Relaxed point defects in Ga2MgGeN4 (Pmn21)

Each is one defect in a periodic cell, named by the atoms that it adds and removes. Nearby atoms may have rearranged, and its site needn't be the most stable one. Unless it was free, the lattice is the bulk crystal's, which may come from another functional.

One N vacancy (Ga16Ge8Mg8N31, net moment 1 μB), relaxed in r2SCAN:
63
Lattice="6.4747 5.5068 -5.1788 6.4747 -5.5068 -5.1788 -6.4747 -5.5068 -5.1788" pbc="T T T"
Ga 4.839 -6.434 -12.95
Ge 3.237 -3.735 -12.932
Mg 6.479 -3.644 -12.942
N 3.22 -7.431 -12.412
N 4.752 -4.598 -12.311
Ge 0.106 -7.343 -10.401
Ga 4.877 -4.574 -10.369
Mg 9.699 -1.86 -10.364
Mg 3.245 -1.829 -10.356
Ge 6.488 -1.767 -10.394
Mg 3.181 -7.339 -10.314
Ga 1.647 -4.62 -10.255
N -0.033 -9.161 -9.852
N 6.488 -3.569 -9.869
N 0.009 -3.602 -9.837
N 4.976 -0.894 -9.752
N 4.954 -6.412 -9.733
N 1.506 -0.926 -9.724
N 7.988 -0.898 -9.734
N 11.429 -0.95 -9.723
N 3.278 -3.756 -9.632
Ga -1.606 -6.425 -7.804
Ga 4.852 -6.427 -7.787
Ga 1.644 -6.324 -7.837
Ge 3.257 -3.689 -7.766
Mg 6.47 -3.671 -7.765
Ga 1.623 -0.923 -7.774
Ga 4.846 -0.913 -7.795
Ga 8.083 -0.935 -7.785
Ge 3.227 1.785 -7.794
Mg -0.007 -3.644 -7.743
Mg 6.486 1.838 -7.716
N -3.227 -7.432 -7.268
N 3.215 -7.412 -7.307
N 3.244 -1.9 -7.242
N 0.038 -7.178 -7.097
N -1.734 -4.594 -7.144
N 4.738 -4.604 -7.131
N 1.741 -4.531 -7.103
N -0.007 -1.699 -7.052
N 6.45 -1.726 -7.114
N 1.73 0.912 -7.143
N 4.735 0.92 -7.143
N 8.216 0.874 -7.063
Ga -4.883 -4.602 -5.195
Ga -1.618 -4.568 -5.196
Ga 1.606 -4.565 -5.167
Ga 4.839 -4.618 -5.18
Ge -0.005 -1.784 -5.19
Ga 1.619 0.92 -5.197
Ga 4.877 0.901 -5.192
Ge 6.477 3.707 -5.189
Mg 3.269 -1.853 -5.141
N -0.01 -3.575 -4.643
N 1.506 -0.912 -4.552
N 5.038 -0.929 -4.567
N -3.258 -3.793 -4.479
N 3.246 1.697 -4.472
N 3.23 -3.811 -4.439
Ga 1.628 -0.928 -2.604
Ge 3.233 1.785 -2.603
N 1.731 0.901 -1.966
N -0.001 -1.708 -1.876
